Relaxed structures: TaNbAgS4

One point defect at a time was put into a sheet of TaNbAgS4: Ta vacancy; Nb vacancy; Ag-on-Nb antisite. The perfect cell has 28 atoms. Its lattice was held, and the atoms relaxed.

A sheet of TaNbAgS4, relaxed in r2SCAN:
28
Lattice="6.7544 0 0 -3.3772 5.8495 0 0 0 23.5794" pbc="T T F"
S 0 0 6.601
S 3.377 0 6.601
S -1.689 2.925 6.601
S 1.689 2.925 6.601
Ta 1.689 0.975 8.098
Ta 5.066 0.975 8.098
Ta 0 3.9 8.098
Ta 3.377 3.9 8.098
S 0 0 9.645
S 3.377 0 9.645
S -1.689 2.925 9.645
S 1.689 2.925 9.645
Ag 0 0 12.062
Ag 3.377 0 12.062
Ag -1.689 2.925 12.062
Ag 1.689 2.925 12.062
S 1.689 0.975 13.902
S 5.066 0.975 13.902
S 0 3.9 13.902
S 3.377 3.9 13.902
Nb 0 0 15.476
Nb 3.377 0 15.476
Nb -1.689 2.925 15.476
Nb 1.689 2.925 15.476
S 1.689 0.975 16.979
S 5.066 0.975 16.979
S 0 3.9 16.979
S 3.377 3.9 16.979

A sheet of TaNbAgS4, relaxed in PBEsol:
28
Lattice="6.6766 0 0 -3.3383 5.7821 0 0 0 23.5794" pbc="T T F"
S 0 0 6.645
S 3.338 0 6.645
S -1.669 2.891 6.645
S 1.669 2.891 6.645
Ta 1.669 0.964 8.149
Ta 5.007 0.964 8.149
Ta 0 3.855 8.149
Ta 3.338 3.855 8.149
S 0 0 9.694
S 3.338 0 9.694
S -1.669 2.891 9.694
S 1.669 2.891 9.694
Ag 0 0 12.079
Ag 3.338 0 12.079
Ag -1.669 2.891 12.079
Ag 1.669 2.891 12.079
S 1.669 0.964 13.857
S 5.007 0.964 13.857
S 0 3.855 13.857
S 3.338 3.855 13.857
Nb 0 0 15.415
Nb 3.338 0 15.415
Nb -1.669 2.891 15.415
Nb 1.669 2.891 15.415
S 1.669 0.964 16.925
S 5.007 0.964 16.925
S 0 3.855 16.925
S 3.338 3.855 16.925

A sheet of TaNbAgS4, relaxed in r2SCAN+SOC:
28
Lattice="6.7525 0 0 -3.3762 5.8478 0 0 0 23.5794" pbc="T T F"
S 0 0 6.602
S 3.376 0 6.602
S -1.688 2.924 6.602
S 1.688 2.924 6.602
Ta 1.688 0.975 8.099
Ta 5.064 0.975 8.099
Ta 0 3.899 8.099
Ta 3.376 3.899 8.099
S 0 0 9.646
S 3.376 0 9.646
S -1.688 2.924 9.646
S 1.688 2.924 9.646
Ag 0 0 12.062
Ag 3.376 0 12.062
Ag -1.688 2.924 12.062
Ag 1.688 2.924 12.062
S 1.688 0.975 13.901
S 5.064 0.975 13.901
S 0 3.899 13.901
S 3.376 3.899 13.901
Nb 0 0 15.475
Nb 3.376 0 15.475
Nb -1.688 2.924 15.475
Nb 1.688 2.924 15.475
S 1.688 0.975 16.979
S 5.064 0.975 16.979
S 0 3.899 16.979
S 3.376 3.899 16.979

A neutral Ta vacancy in a sheet of TaNbAgS4, 28-atom cell, relaxed in r2SCAN:
27
Lattice="6.7544 0 0 -3.3772 5.8495 0 0 0 23.5794" pbc="T T F"
S -1.689 2.925 6.622
S 1.689 2.939 6.61
S 0.012 5.843 6.61
S 3.365 5.843 6.61
Ta 5.066 0.852 8.062
Ta 0.106 3.961 8.062
Ta 3.271 3.961 8.062
S -1.689 2.925 9.558
S 1.689 2.954 9.664
S 0.025 5.835 9.664
S 3.352 5.835 9.664
Ag -1.689 2.925 11.991
Ag 1.689 3.104 12.045
Ag 0.155 5.76 12.045
Ag 3.222 5.76 12.045
S 1.689 0.975 13.89
S 5.066 0.989 13.939
S -0.012 3.893 13.939
S 3.389 3.893 13.939
Nb 0.011 0.007 15.489
Nb 3.366 0.007 15.489
Nb -1.689 2.925 15.515
Nb 1.689 2.911 15.489
S 1.689 0.975 17.004
S 5.066 0.966 17.003
S 0.007 3.904 17.003
S 3.37 3.904 17.003

A neutral Ta vacancy in a sheet of TaNbAgS4, 28-atom cell, relaxed in PBEsol:
27
Lattice="6.6766 0 0 -3.3383 5.7821 0 0 0 23.5794" pbc="T T F"
S 0.004 0.002 6.666
S 3.334 0.002 6.666
S -1.669 2.891 6.662
S 1.669 2.886 6.666
Ta 5.007 0.859 8.119
Ta 0.091 3.907 8.119
Ta 3.247 3.907 8.119
S -1.669 2.891 9.614
S 1.669 2.916 9.714
S 0.021 5.77 9.714
S 3.317 5.77 9.714
Ag -1.669 2.891 12.018
Ag 1.669 3.057 12.071
Ag 0.144 5.699 12.071
Ag 3.195 5.699 12.071
S 1.669 0.964 13.832
S 5.007 0.983 13.891
S -0.017 3.845 13.891
S 3.355 3.845 13.891
Nb 0.01 0.006 15.423
Nb 3.328 0.006 15.423
Nb 1.669 2.879 15.423
Nb -1.669 2.891 15.459
S 1.669 0.964 16.942
S 5.007 0.952 16.946
S 0.01 3.861 16.946
S 3.328 3.861 16.946

A neutral Ta vacancy in a sheet of TaNbAgS4, 28-atom cell, relaxed in r2SCAN+SOC:
27
Lattice="6.7525 0 0 -3.3762 5.8478 0 0 0 23.5794" pbc="T T F"
S -1.688 2.924 6.623
S 1.688 2.937 6.612
S 0.012 5.841 6.612
S 3.365 5.841 6.612
Ta 5.064 0.852 8.063
Ta 0.106 3.96 8.063
Ta 3.27 3.96 8.063
S -1.688 2.924 9.557
S 1.688 2.952 9.663
S 0.025 5.834 9.663
S 3.352 5.834 9.663
Ag -1.688 2.924 11.991
Ag 1.688 3.104 12.045
Ag 0.156 5.758 12.045
Ag 3.22 5.758 12.045
S 1.688 0.975 13.888
S 5.064 0.988 13.938
S -0.012 3.892 13.938
S 3.388 3.892 13.938
Nb 0.012 0.007 15.489
Nb 3.365 0.007 15.489
Nb -1.688 2.924 15.515
Nb 1.688 2.911 15.489
S 1.688 0.975 17.004
S 5.064 0.966 17.004
S 0.007 3.903 17.004
S 3.369 3.903 17.004

A neutral Nb vacancy in a sheet of TaNbAgS4, 28-atom cell, relaxed in r2SCAN:
27
Lattice="6.7544 0 0 -3.3772 5.8495 0 0 0 23.5794" pbc="T T F"
S 0 0 6.59
S -1.686 2.926 6.579
S 1.686 2.926 6.579
S 0 5.847 6.579
Ta 1.698 0.98 8.084
Ta 5.056 0.98 8.084
Ta 0 3.9 8.086
Ta 3.377 3.889 8.084
S 0 0 9.628
S -1.682 2.928 9.634
S 1.682 2.928 9.634
S 0 5.842 9.634
Ag 0 0 12.076
Ag 3.377 0.202 12.058
Ag 1.863 2.824 12.058
Ag 4.891 2.824 12.058
S 1.689 0.975 13.863
S 5.065 0.975 13.863
S 3.377 3.899 13.863
S 0 3.9 13.999
Nb 3.377 0.118 15.536
Nb 1.791 2.866 15.536
Nb 4.964 2.866 15.536
S 1.687 0.974 16.953
S 5.067 0.974 16.953
S 0 3.9 17.012
S 3.377 3.901 16.953

A neutral Nb vacancy in a sheet of TaNbAgS4, 28-atom cell, relaxed in PBEsol:
27
Lattice="6.6766 0 0 -3.3383 5.7821 0 0 0 23.5794" pbc="T T F"
S 0 0 6.625
S -1.667 2.893 6.622
S 1.667 2.893 6.622
S 0 5.779 6.622
Ta 1.675 0.967 8.13
Ta 5.002 0.967 8.13
Ta 3.338 3.848 8.13
Ta 0 3.855 8.137
S 0 0 9.669
S -1.665 2.894 9.682
S 1.665 2.894 9.682
S 0 5.777 9.682
Ag 0 0 12.064
Ag 3.338 0.201 12.076
Ag 1.843 2.791 12.076
Ag 4.834 2.791 12.076
S 1.649 0.952 13.831
S 5.027 0.952 13.831
S 3.338 3.877 13.831
S 0 3.855 13.936
Nb 3.338 0.098 15.474
Nb 1.754 2.842 15.474
Nb 4.923 2.842 15.474
S 1.657 0.957 16.894
S 5.02 0.957 16.894
S 3.338 3.869 16.894
S 0 3.855 16.96

A neutral Nb vacancy in a sheet of TaNbAgS4, 28-atom cell, relaxed in r2SCAN+SOC:
27
Lattice="6.7525 0 0 -3.3762 5.8478 0 0 0 23.5794" pbc="T T F"
S 0 0 6.591
S -1.686 2.925 6.58
S 1.686 2.925 6.58
S 0 5.845 6.58
Ta 1.698 0.98 8.085
Ta 5.055 0.98 8.085
Ta 0 3.899 8.087
Ta 3.376 3.888 8.085
S 0 0 9.629
S -1.682 2.927 9.635
S 1.682 2.927 9.635
S 0 5.841 9.635
Ag 0 0 12.076
Ag 3.376 0.202 12.059
Ag 1.863 2.823 12.059
Ag 4.889 2.823 12.059
S 1.688 0.975 13.862
S 5.064 0.975 13.862
S 3.376 3.898 13.862
S 0 3.899 13.999
Nb 3.376 0.118 15.536
Nb 1.79 2.865 15.536
Nb 4.962 2.865 15.536
S 1.686 0.973 16.951
S 5.067 0.973 16.951
S 0 3.899 17.012
S 3.376 3.901 16.951

A neutral Ag-on-Nb antisite in a sheet of TaNbAgS4, 28-atom cell, relaxed in r2SCAN:
28
Lattice="6.7544 0 0 -3.3772 5.8495 0 0 0 23.5794" pbc="T T F"
S 0 0 6.559
S 3.377 0 6.563
S -1.688 2.925 6.563
S 1.688 2.925 6.563
Ta 1.685 0.973 8.059
Ta 5.069 0.973 8.059
Ta 0 3.9 8.065
Ta 3.377 3.904 8.059
S 0 0 9.608
S -1.687 2.926 9.605
S 1.687 2.926 9.605
S 0 5.848 9.605
Ag 0 0 12.027
Ag 3.377 0.18 12.013
Ag 1.845 2.835 12.013
Ag 4.91 2.835 12.013
S 1.688 0.975 13.856
S 5.066 0.975 13.856
S 0 3.9 13.922
S 3.377 3.9 13.856
Nb 3.377 0.095 15.46
Nb 1.771 2.877 15.46
Nb 4.983 2.877 15.46
Ag 0 0 15.983
S 0 3.9 16.962
S 1.849 1.068 17.086
S 4.905 1.068 17.086
S 3.377 3.714 17.086

A neutral Ag-on-Nb antisite in a sheet of TaNbAgS4, 28-atom cell, relaxed in PBEsol:
28
Lattice="6.6766 0 0 -3.3383 5.7821 0 0 0 23.5794" pbc="T T F"
S 0 0 6.611
S -1.665 2.893 6.612
S 1.665 2.893 6.612
S 0 5.778 6.612
Ta 1.671 0.965 8.112
Ta 5.006 0.965 8.112
Ta 0 3.855 8.129
Ta 3.338 3.853 8.112
S 0 0 9.649
S 3.338 0.001 9.664
S 1.67 2.891 9.664
S 5.007 2.891 9.664
Ag 0 0 12.018
Ag 3.338 0.187 12.046
Ag 1.831 2.798 12.046
Ag 4.846 2.798 12.046
S 1.634 0.944 13.821
S 5.042 0.944 13.821
S 0 3.855 13.825
S 3.338 3.895 13.821
Nb 3.338 0.07 15.37
Nb 1.73 2.856 15.37
Nb 4.947 2.856 15.37
Ag 0 0 15.984
S 0 3.855 16.882
S 1.849 1.067 17.027
S 4.828 1.067 17.027
S 3.338 3.647 17.027

A neutral Ag-on-Nb antisite in a sheet of TaNbAgS4, 28-atom cell, relaxed in r2SCAN+SOC:
28
Lattice="6.7525 0 0 -3.3762 5.8478 0 0 0 23.5794" pbc="T T F"
S 0 0 6.559
S 3.376 0 6.564
S -1.688 2.924 6.564
S 1.688 2.924 6.564
Ta 1.684 0.972 8.059
Ta 5.068 0.972 8.059
Ta 0 3.899 8.065
Ta 3.376 3.903 8.059
S 0 0 9.609
S -1.687 2.925 9.606
S 1.687 2.925 9.606
S 0 5.846 9.606
Ag 0 0 12.027
Ag 3.376 0.181 12.014
Ag 1.845 2.833 12.014
Ag 4.908 2.833 12.014
S 1.687 0.974 13.855
S 5.066 0.974 13.855
S 0 3.899 13.92
S 3.376 3.9 13.855
Nb 3.376 0.095 15.46
Nb 1.77 2.877 15.46
Nb 4.982 2.877 15.46
Ag 0 0 15.983
S 0 3.899 16.961
S 1.848 1.067 17.086
S 4.904 1.067 17.086
S 3.376 3.714 17.086
